Relaxed crystal structures

RbEuBi (P4/nmm), relaxed in r2SCAN+rVV10:
{"group": "P4/nmm", "origin": 2, "cell": {"a": 5.545, "c": 8.737}, "sites": [["Rb", "2c", 0.25, 0.25, 0.3676], ["Eu", "2a", 0.75, 0.25, 0], ["Bi", "2c", 0.25, 0.25, 0.7919]]}
